Relaxed surfaces of SrSiAg2S4 (I222)

Miller indices refer to the conventional cell with roughly a = 6.7 Å, b = 6.6 Å, c = 7.6 Å. A slab's termination, or an adsorbate's site, needn't be the most stable one. Unless it was free, the lattice is the bulk crystal's, which may come from another functional.

A (100) slab (8 Ag, 16 S, 4 Si and 4 Sr atoms), relaxed in r2SCAN+rVV10:
32
Lattice="6.7417 0 0 0 7.5486 0 0 0 28.0861" pbc="T T F"
S 5.64 2.377 7.627
S 1.102 5.172 7.627
Si 0 3.774 8.78
Ag 3.541 2.369 8.919
Ag 3.201 5.179 8.919
Sr 0 0 9.138
S 1.356 2.638 10.061
S 5.386 4.911 10.061
S 4.62 1.191 11.133
S 2.122 6.358 11.133
Ag 0.069 1.582 12.263
Ag 6.673 5.967 12.263
Si 3.371 0 12.387
Sr 3.371 3.774 12.358
S 2.139 1.214 13.624
S 4.603 6.335 13.624
S 5.51 2.56 14.462
S 1.232 4.988 14.462
Sr 0 0 15.728
Si 0 3.774 15.699
Ag 3.44 2.193 15.823
Ag 3.302 5.356 15.823
S 1.249 2.583 16.953
S 5.493 4.965 16.953
S 4.727 1.136 18.026
S 2.015 6.412 18.026
Sr 3.371 3.774 18.948
Ag 0.17 1.405 19.167
Ag 6.571 6.144 19.167
Si 3.371 0 19.307
S 2.269 1.398 20.459
S 4.473 6.151 20.459
